Relaxed surfaces of Gd2Os (P21/m)

Miller indices refer to the conventional cell with roughly a = 7.3 Å, b = 4.5 Å, c = 8.8 Å, beta = 97.0°. A slab's termination, or an adsorbate's site, needn't be the most stable one. Unless it was free, the lattice is the bulk crystal's, which may come from another functional.

A (001) slab (16 Gd and 8 Os atoms, net moment 117.2 μB), relaxed in r2SCAN+rVV10 with the first 11 atoms held:
24
Lattice="4.5217 0 0 0 7.2857 0 0 0 31.3684" pbc="T T F"
Os 3.391 5.44 12.614
Gd 3.391 1.067 12.844
Gd 1.13 6.219 14.091
Os 1.13 1.846 14.32
Gd 3.391 3.735 14.955
Gd 3.391 7.121 16.413
Os 1.13 5.175 16.855
Gd 1.13 2.241 17.136
Gd 3.391 4.409 18.521
Os 3.391 1.476 18.802
Gd 1.13 6.815 19.244
Gd 3.391 6.976 7.72
Gd 1.13 2.605 8.25
Os 1.13 5.435 8.519
Os 3.391 1.697 9.801
Gd 3.391 4.517 9.91
Gd 1.13 7.183 10.55
Gd 1.13 3.515 12.014
Gd 1.13 2.952 20.734
Gd 3.391 0.258 21.413
Os 3.391 4.732 21.525
Os 1.13 1.181 22.776
Gd 1.13 5.644 23.052
Gd 3.391 2.725 23.586

A (100) slab (16 Gd and 8 Os atoms, net moment 117.2 μB), relaxed in r2SCAN+rVV10 with the first 10 atoms held:
24
Lattice="4.5217 0 0 0 8.7461 0 0 0 30.0117" pbc="T T F"
Gd 3.391 4.026 12.504
Os 3.391 1.246 13.103
Os 1.13 5.743 13.146
Gd 1.13 8.576 13.987
Gd 1.13 3.479 14.956
Gd 3.391 6.325 15.055
Gd 3.391 1.228 16.024
Os 3.391 4.062 16.865
Os 1.13 8.559 16.909
Gd 1.13 5.779 17.508
Gd 1.13 2.646 7.939
Gd 3.391 0.047 8.782
Os 3.391 3.051 9.608
Gd 1.13 5.247 9.964
Os 1.13 7.929 10.196
Gd 1.13 1.743 11.173
Gd 3.391 7.404 11.814
Gd 1.13 2.4 18.197
Gd 3.391 8.061 18.839
Os 3.391 1.876 19.816
Gd 3.391 4.558 20.048
Os 1.13 6.753 20.403
Gd 1.13 1.011 21.229
Gd 3.391 7.159 22.072

A (20-1) slab (32 Gd and 16 Os atoms, net moment 232.5 μB), relaxed in r2SCAN+rVV10 with the first 16 atoms held:
48
Lattice="4.5217 0 0 0 18.4539 0 0 0 28.6466" pbc="T T F"
Gd 3.391 15.829 12.204
Os 3.391 2.515 12.258
Os 1.13 13.564 12.945
Gd 1.13 0.25 12.999
Gd 1.13 3.84 13.524
Gd 1.13 10.771 13.718
Gd 3.391 8.281 13.813
Os 1.13 6.632 14.069
Os 3.391 17.487 14.578
Gd 1.13 15.837 14.834
Gd 3.391 13.348 14.929
Gd 3.391 1.824 15.122
Gd 3.391 5.415 15.648
Os 3.391 10.555 15.702
Os 1.13 3.15 16.389
Gd 1.13 8.289 16.443
Gd 1.13 0.534 7.78
Gd 3.391 4.461 7.858
Gd 3.391 15.844 8.416
Os 3.391 1.997 8.625
Gd 3.391 7.682 8.725
Os 3.391 12.898 9.188
Gd 1.13 10.853 9.301
Os 1.13 5.779 9.412
Os 1.13 16.958 9.904
Gd 1.13 2.963 10.2
Gd 1.13 14.155 10.18
Gd 3.391 0.155 10.496
Os 3.391 9.496 10.744
Gd 1.13 7.918 11.299
Gd 3.391 5.352 11.367
Gd 3.391 12.16 11.717
Gd 1.13 11.959 16.93
Gd 1.13 0.313 17.28
Gd 3.391 16.201 17.348
Os 1.13 14.623 17.903
Gd 1.13 5.51 18.151
Gd 3.391 2.702 18.447
Gd 3.391 9.964 18.466
Os 3.391 7.16 18.743
Os 3.391 18.339 19.234
Gd 3.391 13.265 19.345
Os 1.13 11.221 19.459
Gd 1.13 16.437 19.922
Os 1.13 3.668 20.021
Gd 1.13 8.274 20.231
Gd 1.13 1.203 20.789
Gd 3.391 5.13 20.867
